Relaxed surfaces of CoSiCa2 (P4/nmm)

Miller indices refer to the conventional cell with roughly a = 4.0 Å, c = 12.3 Å. A slab's termination, or an adsorbate's site, needn't be the most stable one. Unless it was free, the lattice is the bulk crystal's, which may come from another functional.

A (001) slab (4 Ca, 2 Co and 2 Si atoms), relaxed in r2SCAN with the first 2 atoms held:
8
Lattice="3.9054 0 0 0 3.9054 0 0 0 25.1681" pbc="T T F"
Ca 2.929 2.929 12.956
Si 0.976 0.976 14.151
Ca 2.929 2.929 7.515
Ca 0.976 0.976 10.199
Co 2.929 0.976 15.307
Co 0.976 2.929 15.307
Si 2.929 2.929 16.474
Ca 0.976 0.976 17.622

A (1 0 11) slab (40 Ca, 20 Co and 20 Si atoms), relaxed in r2SCAN with the first 45 atoms held:
80
Lattice="3.9054 0 0 0 44.8489 0 0 0 29.7881" pbc="T T F"
Ca 0.976 31.975 11.997
Co 2.929 40.132 12.005
Si 0.976 44.205 11.991
Ca 2.929 21.838 12.183
Ca 0.976 11.706 12.388
Ca 2.929 1.569 12.575
Si 2.929 34.188 12.58
Co 0.976 38.261 12.566
Ca 0.976 28.234 13.118
Co 2.929 36.391 13.127
Si 0.976 40.464 13.113
Ca 2.929 18.097 13.305
Ca 0.976 7.965 13.51
Si 2.929 30.447 13.702
Co 0.976 34.52 13.688
Ca 2.929 42.677 13.696
Ca 0.976 24.493 14.24
Co 2.929 32.65 14.249
Si 0.976 36.723 14.235
Ca 2.929 14.356 14.426
Ca 0.976 4.225 14.632
Si 2.929 26.707 14.823
Co 0.976 30.78 14.809
Ca 2.929 38.936 14.818
Ca 0.976 20.752 15.362
Co 2.929 28.909 15.37
Si 0.976 32.982 15.357
Ca 2.929 10.615 15.548
Ca 0.976 0.484 15.753
Si 2.929 22.966 15.945
Co 0.976 27.039 15.931
Ca 2.929 35.196 15.94
Ca 0.976 17.011 16.483
Co 2.929 25.168 16.492
Si 0.976 29.241 16.478
Ca 2.929 6.874 16.67
Ca 0.976 41.592 16.875
Si 2.929 19.225 17.067
Co 0.976 23.298 17.053
Ca 2.929 31.455 17.061
Ca 0.976 13.271 17.605
Co 2.929 21.427 17.614
Si 0.976 25.5 17.6
Ca 2.929 3.133 17.791
Ca 0.976 37.851 17.997
Ca 0.976 2.237 7.608
Si 2.929 4.482 8.28
Ca 0.976 43.204 8.675
Si 2.929 0.548 9.232
Co 0.976 4.398 9.223
Co 2.929 2.713 9.841
Ca 0.976 39.466 9.783
Ca 0.976 19.135 10.223
Co 0.976 0.858 10.335
Si 2.929 41.659 10.328
Si 0.976 3.043 10.926
Ca 0.976 35.725 10.906
Co 2.929 43.853 10.895
Ca 2.929 5.467 11.041
Ca 0.976 15.426 11.296
Co 0.976 41.996 11.447
Si 2.929 37.926 11.45
Si 2.929 15.55 18.054
Co 0.976 19.565 18.171
Ca 2.929 27.69 18.197
Co 2.929 17.707 18.712
Si 0.976 21.765 18.736
Ca 2.929 44.231 18.885
Ca 0.976 34.128 19.148
Co 0.976 15.831 19.152
Ca 2.929 23.97 19.278
Co 2.929 14.087 19.652
Si 0.976 17.991 19.821
Ca 2.929 40.509 20.003
Ca 0.976 30.39 20.273
Ca 2.929 20.195 20.372
Si 0.976 13.926 20.544
Ca 2.929 36.809 21.138
Ca 2.929 16.191 21.346
Ca 2.929 33.118 22.227

A (102) slab (24 Ca, 12 Co and 12 Si atoms), relaxed in r2SCAN with the first 18 atoms held:
48
Lattice="3.9054 0 0 0 28.3014 0 0 0 25.8541" pbc="T T F"
Ca 0.976 7.565 11.065
Ca 2.929 12.653 11.234
Si 2.929 22.803 11.559
Ca 2.929 4.268 11.711
Co 2.929 9.705 12.038
Co 0.976 23.855 12.038
Ca 0.976 0.99 12.365
Si 0.976 10.757 12.517
Ca 0.976 20.907 12.843
Ca 2.929 25.995 13.012
Si 2.929 7.843 13.337
Ca 2.929 17.611 13.489
Co 0.976 8.896 13.816
Co 2.929 23.047 13.816
Ca 0.976 14.333 14.143
Si 0.976 24.1 14.295
Ca 0.976 5.948 14.62
Ca 2.929 11.036 14.789
Ca 0.976 10.075 7.38
Ca 2.929 6.574 8.008
Si 2.929 24.82 8.008
Ca 0.976 3.045 8.738
Co 0.976 25.418 8.684
Co 2.929 11.493 8.806
Si 0.976 12.508 8.971
Ca 0.976 22.697 9.167
Ca 2.929 27.531 9.163
Si 2.929 9.496 9.767
Ca 2.929 19.196 9.908
Ca 0.976 15.678 10.169
Co 0.976 10.526 10.3
Co 2.929 24.714 10.337
Si 0.976 25.771 10.83
Si 2.929 21.131 15.024
Co 0.976 22.189 15.517
Co 2.929 8.075 15.554
Ca 2.929 2.923 15.685
Ca 0.976 27.707 15.946
Si 0.976 9.105 16.087
Ca 0.976 19.371 16.691
Ca 2.929 24.206 16.687
Si 2.929 6.093 16.883
Co 0.976 7.108 17.048
Ca 2.929 15.556 17.116
Co 2.929 21.485 17.17
Ca 0.976 12.027 17.846
Si 0.976 22.082 17.846
Ca 2.929 8.526 18.474

A (1 0 11) slab (40 Ca, 20 Co and 20 Si atoms), relaxed in r2SCAN with the first 51 atoms held:
80
Lattice="3.9054 0 0 0 44.8489 0 0 0 30.9098" pbc="T T F"
Ca 2.929 40.542 11.791
Ca 0.976 30.411 11.997
Si 2.929 8.044 12.188
Co 0.976 12.117 12.174
Ca 0.976 2.089 12.727
Co 2.929 10.246 12.735
Si 0.976 14.319 12.721
Ca 2.929 36.801 12.913
Ca 0.976 26.67 13.118
Si 2.929 4.303 13.31
Co 0.976 8.376 13.296
Ca 2.929 16.533 13.305
Si 0.976 10.578 13.843
Ca 0.976 43.197 13.848
Co 2.929 6.505 13.857
Ca 2.929 33.06 14.035
Ca 0.976 22.929 14.24
Si 2.929 0.562 14.432
Co 0.976 4.635 14.418
Ca 2.929 12.792 14.426
Co 2.929 2.764 14.979
Si 0.976 6.837 14.965
Ca 0.976 39.456 14.97
Ca 2.929 29.319 15.156
Ca 0.976 19.188 15.362
Co 0.976 0.894 15.539
Ca 2.929 9.051 15.548
Si 2.929 41.67 15.553
Si 0.976 3.097 16.086
Ca 0.976 35.716 16.092
Co 2.929 43.872 16.1
Ca 2.929 25.579 16.278
Ca 0.976 15.447 16.483
Ca 2.929 5.31 16.67
Si 2.929 37.929 16.675
Co 0.976 42.002 16.661
Ca 0.976 31.975 17.213
Co 2.929 40.132 17.222
Si 0.976 44.205 17.208
Ca 2.929 21.838 17.4
Ca 0.976 11.706 17.605
Ca 2.929 1.569 17.791
Si 2.929 34.188 17.797
Co 0.976 38.261 17.783
Ca 0.976 28.234 18.335
Co 2.929 36.391 18.344
Si 0.976 40.464 18.33
Ca 2.929 18.097 18.521
Si 2.929 30.447 18.918
Co 0.976 34.52 18.904
Ca 2.929 42.677 18.913
Ca 0.976 0.425 7.556
Ca 0.976 41.584 8.647
Ca 2.929 3.153 9.513
Ca 0.976 13.597 9.521
Ca 0.976 37.884 9.791
Si 2.929 15.916 10.28
Ca 0.976 9.6 10.528
Ca 2.929 44.265 10.637
Ca 0.976 34.154 10.904
Si 2.929 11.813 11.069
Co 0.976 15.769 11.143
Ca 0.976 5.854 11.588
Co 2.929 13.995 11.672
Co 2.929 32.656 19.462
Si 0.976 36.726 19.46
Ca 2.929 14.399 19.565
Ca 0.976 24.336 19.87
Si 2.929 26.76 19.985
Co 0.976 30.798 20.015
Ca 2.929 38.925 20.001
Co 2.929 28.945 20.575
Si 0.976 32.993 20.582
Co 0.976 27.09 21.071
Ca 2.929 35.188 21.128
Co 2.929 25.405 21.687
Si 0.976 29.255 21.679
Ca 2.929 31.449 22.235
Si 0.976 25.322 22.631
Ca 2.929 27.568 23.303

A (1 0 10) slab (36 Ca, 18 Co and 18 Si atoms), relaxed in r2SCAN with the first 43 atoms held:
72
Lattice="3.9054 0 0 0 41.1234 0 0 0 30.1623" pbc="T T F"
Ca 0.976 12.118 12.124
Si 0.976 40.884 12.064
Co 2.929 36.813 12.189
Ca 0.976 28.659 12.403
Ca 2.929 1.99 12.587
Co 0.976 34.959 12.801
Ca 2.929 18.531 12.866
Si 2.929 30.888 12.926
Ca 0.976 8.409 13.348
Si 0.976 37.176 13.288
Co 2.929 33.104 13.413
Ca 0.976 24.95 13.626
Ca 2.929 39.404 13.81
Co 0.976 31.25 14.024
Ca 2.929 14.822 14.089
Si 2.929 27.179 14.149
Si 0.976 33.467 14.511
Ca 0.976 4.7 14.571
Co 2.929 29.396 14.636
Ca 0.976 21.241 14.85
Ca 2.929 35.695 15.034
Co 0.976 27.541 15.248
Ca 2.929 11.113 15.312
Si 2.929 23.47 15.372
Si 0.976 29.758 15.734
Ca 0.976 0.991 15.794
Co 2.929 25.687 15.859
Ca 0.976 17.533 16.073
Ca 2.929 31.986 16.257
Ca 2.929 7.404 16.536
Co 0.976 23.832 16.471
Si 2.929 19.761 16.596
Si 0.976 26.049 16.958
Ca 0.976 38.406 17.017
Co 2.929 21.978 17.082
Ca 0.976 13.824 17.296
Ca 2.929 28.278 17.48
Co 0.976 20.123 17.694
Ca 2.929 3.696 17.759
Si 2.929 16.052 17.819
Si 0.976 22.34 18.181
Ca 0.976 34.697 18.241
Co 2.929 18.269 18.306
Ca 0.976 2.522 7.603
Si 2.929 4.784 8.216
Ca 0.976 39.793 8.776
Co 0.976 4.727 9.162
Si 2.929 0.877 9.272
Co 2.929 3.057 9.822
Ca 0.976 36.086 9.986
Co 0.976 1.216 10.366
Si 2.929 38.294 10.471
Si 0.976 3.415 10.899
Ca 2.929 5.842 10.95
Ca 0.976 15.787 10.978
Co 2.929 40.503 10.978
Ca 0.976 32.379 11.21
Co 0.976 38.662 11.581
Si 2.929 34.593 11.695
Ca 2.929 24.547 18.721
Co 0.976 16.405 18.859
Ca 2.929 41.099 18.958
Co 2.929 14.645 19.436
Si 0.976 18.603 19.403
Ca 0.976 31.007 19.491
Ca 2.929 20.827 19.882
Ca 2.929 37.41 20.176
Si 0.976 14.523 20.303
Ca 0.976 27.303 20.721
Ca 2.929 16.861 20.998
Ca 2.929 33.743 21.408
Ca 2.929 30.085 22.599

A (104) slab (20 Ca, 10 Co and 10 Si atoms), relaxed in r2SCAN with the first 19 atoms held:
40
Lattice="3.9054 0 0 0 20.2474 0 0 0 29.3818" pbc="T T F"
Ca 2.929 13.909 11.934
Co 2.929 1.415 12.129
Si 2.929 19.42 12.479
Ca 2.929 4.418 12.701
Ca 0.976 17.154 12.8
Si 0.976 2.151 13.022
Co 0.976 20.156 13.371
Ca 0.976 7.663 13.567
Ca 2.929 10.895 14.418
Co 2.929 18.65 14.614
Si 2.929 16.407 14.964
Ca 2.929 1.404 15.185
Ca 0.976 14.141 15.284
Si 0.976 19.385 15.506
Co 0.976 17.143 15.856
Ca 0.976 4.65 16.052
Ca 2.929 7.882 16.903
Co 2.929 15.636 17.098
Si 2.929 13.394 17.448
Si 2.929 5.456 7.616
Ca 0.976 3.13 7.855
Co 0.976 5.736 8.519
Co 2.929 4.419 9.734
Ca 2.929 7.424 9.789
Si 2.929 2.188 10.003
Ca 0.976 20.192 10.349
Si 0.976 5.145 10.614
Co 0.976 2.899 10.907
Ca 0.976 10.691 11.128
Ca 2.929 18.616 17.688
Si 0.976 16.35 17.988
Ca 0.976 11.131 18.225
Co 0.976 14.134 18.307
Ca 0.976 1.647 18.553
Ca 2.929 4.886 19.377
Co 2.929 12.817 19.539
Ca 2.929 15.461 20.226
Si 0.976 13.085 20.413
Ca 0.976 18.837 21.009
Ca 2.929 1.856 21.786

A (104) slab (32 Ca, 16 Co and 16 Si atoms), relaxed in r2SCAN with the first 18 atoms held:
64
Lattice="3.9054 0 0 0 20.2474 0 0 0 36.8355" pbc="T T F"
Co 0.976 17.143 15.856
Ca 0.976 4.65 16.052
Ca 2.929 7.882 16.903
Co 2.929 15.636 17.098
Si 2.929 13.394 17.448
Ca 2.929 18.639 17.67
Ca 0.976 11.128 17.769
Si 0.976 16.372 17.991
Co 0.976 14.13 18.341
Ca 0.976 1.637 18.536
Ca 2.929 4.869 19.387
Co 2.929 12.623 19.583
Si 2.929 10.381 19.933
Ca 2.929 15.626 20.154
Ca 0.976 8.115 20.254
Si 0.976 13.359 20.475
Co 0.976 11.117 20.825
Ca 0.976 18.871 21.021
Si 2.929 5.446 7.709
Ca 0.976 3.139 7.973
Co 0.976 5.758 8.615
Ca 2.929 7.494 9.762
Co 2.929 4.471 9.852
Si 2.929 2.243 10.123
Ca 0.976 0.002 10.421
Si 0.976 5.212 10.73
Co 0.976 2.952 11.031
Ca 0.976 10.802 11.053
Ca 2.929 14.021 11.914
Co 2.929 1.45 12.242
Si 2.929 19.465 12.536
Ca 2.929 4.422 12.819
Ca 0.976 17.221 12.798
Si 0.976 2.166 13.142
Ca 0.976 7.647 13.313
Co 0.976 20.175 13.437
Ca 2.929 10.888 14.352
Co 2.929 18.655 14.651
Si 2.929 16.414 14.958
Ca 2.929 1.398 15.281
Ca 0.976 14.148 15.265
Si 0.976 19.389 15.549
Ca 2.929 1.867 22.102
Co 2.929 9.609 22.062
Si 2.929 7.37 22.382
Ca 0.976 5.105 22.635
Ca 2.929 12.58 22.633
Si 0.976 10.327 22.965
Co 0.976 8.087 23.282
Ca 0.976 15.753 23.498
Ca 2.929 18.911 24.346
Co 2.929 6.535 24.468
Si 2.929 4.255 24.686
Ca 2.929 9.491 25.131
Si 0.976 7.216 25.385
Ca 0.976 1.962 25.594
Co 0.976 4.988 25.598
Ca 0.976 12.72 25.985
Co 2.929 3.668 26.795
Ca 2.929 15.939 26.814
Ca 2.929 6.286 27.587
Si 0.976 3.938 27.694
Ca 0.976 9.629 28.454
Ca 2.929 12.888 29.209

A (109) slab (32 Ca, 16 Co and 16 Si atoms), relaxed in r2SCAN with the first 39 atoms held:
64
Lattice="3.9054 0 0 0 37.4345 0 0 0 30.5957" pbc="T T F"
Ca 0.976 12.599 11.803
Si 2.929 31.385 11.991
Si 0.976 0.247 12.147
Co 2.929 33.616 12.405
Ca 2.929 2.491 12.597
Ca 0.976 25.474 12.885
Ca 0.976 8.932 13.147
Co 0.976 31.783 13.077
Si 2.929 27.718 13.335
Si 0.976 34.014 13.491
Ca 2.929 15.366 13.679
Co 2.929 29.949 13.749
Ca 2.929 36.259 13.941
Ca 0.976 21.807 14.229
Co 0.976 28.116 14.421
Ca 0.976 5.265 14.491
Si 2.929 24.051 14.679
Si 0.976 30.347 14.835
Ca 2.929 11.699 15.023
Co 2.929 26.283 15.093
Ca 2.929 32.592 15.284
Ca 0.976 18.14 15.573
Ca 0.976 1.598 15.835
Co 0.976 24.449 15.765
Si 2.929 20.384 16.023
Si 0.976 26.681 16.179
Ca 2.929 8.032 16.366
Co 2.929 22.616 16.437
Ca 2.929 28.925 16.628
Ca 0.976 14.473 16.917
Co 0.976 20.782 17.109
Ca 0.976 35.366 17.179
Si 2.929 16.717 17.366
Si 0.976 23.014 17.523
Ca 2.929 4.365 17.71
Co 2.929 18.949 17.78
Ca 2.929 25.258 17.972
Co 0.976 17.115 18.452
Ca 0.976 31.699 18.523
Ca 0.976 2.853 7.595
Si 2.929 5.135 8.129
Ca 0.976 36.484 8.895
Co 0.976 5.109 9.075
Si 2.929 1.271 9.323
Co 2.929 3.469 9.798
Ca 0.976 32.817 10.227
Co 0.976 1.648 10.405
Si 2.929 35.04 10.638
Ca 2.929 6.293 10.818
Si 0.976 3.865 10.863
Co 2.929 37.263 11.075
Ca 0.976 29.153 11.572
Co 0.976 35.444 11.736
Si 0.976 19.324 18.856
Ca 2.929 0.687 19.028
Co 2.929 15.393 19.062
Ca 2.929 21.548 19.332
Si 0.976 15.259 19.896
Ca 0.976 28.052 19.895
Ca 2.929 34.472 20.365
Ca 2.929 17.671 20.536
Ca 0.976 24.392 21.23
Ca 2.929 30.846 21.72
Ca 2.929 27.225 23.031

A (109) slab (48 Ca, 24 Co and 24 Si atoms), relaxed in r2SCAN with the first 42 atoms held:
96
Lattice="3.9054 0 0 0 37.4345 0 0 0 35.9711" pbc="T T F"
Ca 0.976 5.265 14.491
Si 2.929 24.051 14.679
Si 0.976 30.347 14.835
Ca 2.929 11.699 15.023
Co 2.929 26.283 15.093
Ca 2.929 32.592 15.284
Ca 0.976 18.14 15.573
Ca 0.976 1.598 15.835
Co 0.976 24.449 15.765
Si 2.929 20.384 16.023
Si 0.976 26.681 16.179
Ca 2.929 8.032 16.366
Co 2.929 22.616 16.437
Ca 2.929 28.925 16.628
Ca 0.976 14.473 16.917
Co 0.976 20.782 17.109
Ca 0.976 35.366 17.179
Si 2.929 16.717 17.366
Si 0.976 23.014 17.523
Ca 2.929 4.365 17.71
Co 2.929 18.949 17.78
Ca 2.929 25.258 17.972
Ca 0.976 10.806 18.261
Co 0.976 17.115 18.452
Ca 0.976 31.699 18.523
Si 2.929 13.05 18.71
Si 0.976 19.347 18.866
Ca 2.929 0.698 19.054
Co 2.929 15.282 19.124
Ca 2.929 21.591 19.316
Ca 0.976 7.139 19.605
Co 0.976 13.448 19.796
Ca 0.976 28.032 19.866
Si 2.929 9.384 20.054
Si 0.976 15.68 20.21
Ca 2.929 34.466 20.398
Co 2.929 11.615 20.468
Ca 2.929 17.924 20.66
Ca 0.976 3.472 20.948
Co 0.976 9.782 21.14
Ca 0.976 24.365 21.21
Si 2.929 5.717 21.398
Ca 0.976 2.842 7.694
Si 2.929 5.108 8.26
Ca 0.976 36.46 8.913
Co 0.976 5.071 9.211
Si 2.929 1.238 9.392
Co 2.929 3.425 9.911
Ca 0.976 32.757 10.2
Co 0.976 1.594 10.485
Si 2.929 34.979 10.623
Ca 2.929 6.252 10.94
Si 0.976 3.806 10.986
Co 2.929 37.194 11.106
Ca 0.976 29.11 11.557
Co 0.976 35.368 11.722
Ca 0.976 12.531 11.861
Si 2.929 31.331 11.966
Si 0.976 0.136 12.187
Co 2.929 33.555 12.387
Ca 2.929 2.386 12.701
Ca 0.976 25.478 12.919
Co 0.976 31.736 13.056
Ca 0.976 8.952 13.191
Si 2.929 27.704 13.326
Si 0.976 33.953 13.467
Ca 2.929 15.358 13.633
Co 2.929 29.931 13.751
Ca 2.929 36.182 13.982
Ca 0.976 21.812 14.259
Co 0.976 28.111 14.421
Si 0.976 12.009 21.55
Ca 2.929 30.796 21.73
Co 2.929 7.952 21.812
Ca 2.929 14.257 22.006
Co 0.976 6.128 22.47
Ca 0.976 20.718 22.562
Si 2.929 2.077 22.662
Ca 0.976 37.095 22.718
Si 0.976 8.342 22.899
Co 2.929 4.299 23.13
Ca 2.929 27.126 23.054
Ca 2.929 10.579 23.373
Co 0.976 2.474 23.737
Ca 0.976 17.059 23.912
Si 0.976 4.665 24.198
Ca 2.929 23.474 24.402
Co 2.929 0.846 24.461
Ca 2.929 6.886 24.696
Ca 0.976 13.382 25.275
Si 0.976 0.82 25.409
Ca 2.929 19.823 25.746
Ca 2.929 3.1 25.944
Ca 0.976 9.699 26.642
Ca 2.929 16.184 27.091
Ca 2.929 12.548 28.398

A (108) slab (28 Ca, 14 Co and 14 Si atoms), relaxed in r2SCAN with the first 32 atoms held:
56
Lattice="3.9054 0 0 0 33.7943 0 0 0 29.6121" pbc="T T F"
Co 0.976 32.386 11.916
Ca 0.976 26.074 11.976
Si 0.976 0.838 12.241
Si 2.929 28.334 12.336
Ca 2.929 3.098 12.601
Co 2.929 30.58 12.661
Ca 0.976 9.556 12.895
Ca 2.929 16.006 13.171
Co 0.976 28.775 13.405
Ca 0.976 22.463 13.464
Si 0.976 31.021 13.73
Si 2.929 24.724 13.824
Co 2.929 26.97 14.149
Ca 2.929 33.282 14.09
Ca 0.976 5.945 14.384
Ca 2.929 12.395 14.659
Co 0.976 25.165 14.894
Ca 0.976 18.853 14.953
Si 0.976 27.411 15.219
Si 2.929 21.113 15.313
Co 2.929 23.359 15.638
Ca 2.929 29.671 15.579
Ca 0.976 2.335 15.872
Ca 2.929 8.784 16.148
Ca 0.976 15.242 16.442
Co 0.976 21.554 16.382
Si 0.976 23.8 16.707
Si 2.929 17.503 16.802
Co 2.929 19.749 17.126
Ca 2.929 26.061 17.067
Ca 0.976 32.518 17.361
Ca 2.929 5.174 17.636
Ca 0.976 3.266 7.59
Si 2.929 5.565 8.033
Co 0.976 5.578 8.982
Ca 0.976 33.309 9.04
Si 2.929 1.75 9.378
Co 2.929 3.965 9.766
Co 0.976 2.169 10.444
Ca 0.976 29.695 10.513
Ca 2.929 6.827 10.675
Si 0.976 4.402 10.814
Si 2.929 31.934 10.84
Co 2.929 0.379 11.184
Ca 0.976 13.105 11.509
Co 0.976 17.917 17.82
Si 0.976 20.148 18.181
Co 2.929 16.226 18.527
Ca 2.929 22.395 18.571
Ca 0.976 28.928 18.875
Ca 2.929 1.561 19.096
Si 0.976 16.143 19.38
Ca 2.929 18.556 19.92
Ca 0.976 25.319 20.347
Ca 2.929 31.792 20.596
Ca 2.929 28.222 22.035

A (108) slab (44 Ca, 22 Co and 22 Si atoms), relaxed in r2SCAN with the first 32 atoms held:
88
Lattice="3.9054 0 0 0 33.7943 0 0 0 35.5665" pbc="T T F"
Co 0.976 25.165 14.894
Ca 0.976 18.853 14.953
Si 0.976 27.411 15.219
Si 2.929 21.113 15.313
Co 2.929 23.359 15.638
Ca 2.929 29.671 15.579
Ca 0.976 2.335 15.872
Ca 2.929 8.784 16.148
Ca 0.976 15.242 16.442
Co 0.976 21.554 16.382
Si 0.976 23.8 16.707
Si 2.929 17.503 16.802
Co 2.929 19.749 17.126
Ca 2.929 26.061 17.067
Ca 0.976 32.518 17.361
Ca 2.929 5.174 17.636
Ca 0.976 11.632 17.93
Co 0.976 17.943 17.871
Si 0.976 20.19 18.196
Si 2.929 13.892 18.29
Co 2.929 16.138 18.615
Ca 2.929 22.45 18.556
Ca 0.976 28.908 18.85
Ca 2.929 1.563 19.125
Ca 0.976 8.021 19.419
Co 0.976 14.333 19.359
Si 0.976 16.579 19.684
Si 2.929 10.282 19.779
Ca 2.929 18.84 20.044
Co 2.929 12.528 20.104
Ca 0.976 25.297 20.338
Ca 2.929 31.747 20.614
Ca 0.976 3.202 7.648
Si 2.929 5.479 8.087
Co 0.976 5.507 9.047
Ca 0.976 33.269 9.05
Si 2.929 1.705 9.434
Co 2.929 3.912 9.846
Co 0.976 2.113 10.509
Ca 0.976 29.624 10.489
Ca 2.929 6.833 10.65
Si 2.929 31.86 10.817
Si 0.976 4.357 10.905
Co 2.929 0.299 11.207
Ca 0.976 13.129 11.445
Co 0.976 32.296 11.901
Ca 0.976 26.043 11.993
Si 0.976 0.721 12.268
Si 2.929 28.276 12.311
Co 2.929 30.514 12.641
Ca 2.929 2.982 12.672
Ca 0.976 9.603 12.912
Ca 2.929 16.018 13.116
Co 0.976 28.726 13.385
Ca 0.976 22.461 13.495
Si 0.976 30.957 13.705
Si 2.929 24.708 13.815
Ca 0.976 5.962 14.128
Ca 2.929 33.206 14.126
Co 2.929 26.95 14.151
Ca 2.929 12.437 14.64
Ca 0.976 4.457 20.807
Co 0.976 10.731 20.855
Si 2.929 6.71 21.229
Si 0.976 12.969 21.17
Ca 2.929 15.231 21.535
Co 2.929 8.94 21.595
Ca 0.976 21.705 21.834
Ca 2.929 28.134 22.084
Co 0.976 7.14 22.295
Si 2.929 3.096 22.571
Ca 0.976 0.675 22.739
Si 0.976 9.363 22.671
Co 2.929 5.327 22.99
Ca 2.929 11.616 23.049
Ca 0.976 18.103 23.328
Co 0.976 3.522 23.638
Ca 2.929 24.532 23.563
Si 0.976 5.719 24.051
Co 2.929 1.925 24.415
Ca 2.929 7.951 24.5
Ca 0.976 14.483 24.83
Ca 2.929 20.936 25.055
Si 0.976 1.934 25.371
Ca 2.929 4.215 25.843
Ca 0.976 10.84 26.33
Ca 2.929 17.349 26.539
Ca 2.929 13.757 27.977
